Relaxed crystal structures

MnFeAl2 (P4/mmm), relaxed in r2SCAN:
{"group": "P4/mmm", "cell": {"a": 2.697, "c": 7.346}, "sites": [["Mn", "1a", 0, 0, 0], ["Fe", "1b", 0, 0, 0.5], ["Al", "2h", 0.5, 0.5, 0.2545]]}

MnPtAl2 (I4/mmm), relaxed in r2SCAN:
{"group": "I4/mmm", "cell": {"a": 4.113, "c": 6.656}, "sites": [["Mn", "2a", 0, 0, 0], ["Pt", "2b", 0, 0, 0.5], ["Al", "4d", 0, 0.5, 0.25]]}

MnRuAl2 (P4/mmm), relaxed in r2SCAN:
{"group": "P4/mmm", "cell": {"a": 3.09, "c": 5.725}, "sites": [["Mn", "1a", 0, 0, 0], ["Ru", "1b", 0, 0, 0.5], ["Al", "2h", 0.5, 0.5, 0.261]]}

MnRhAl2 (P4/mmm), relaxed in r2SCAN:
{"group": "P4/mmm", "cell": {"a": 4.046, "c": 3.308}, "sites": [["Mn", "1a", 0, 0, 0], ["Rh", "1c", 0.5, 0.5, 0], ["Al", "2e", 0, 0.5, 0.5]]}
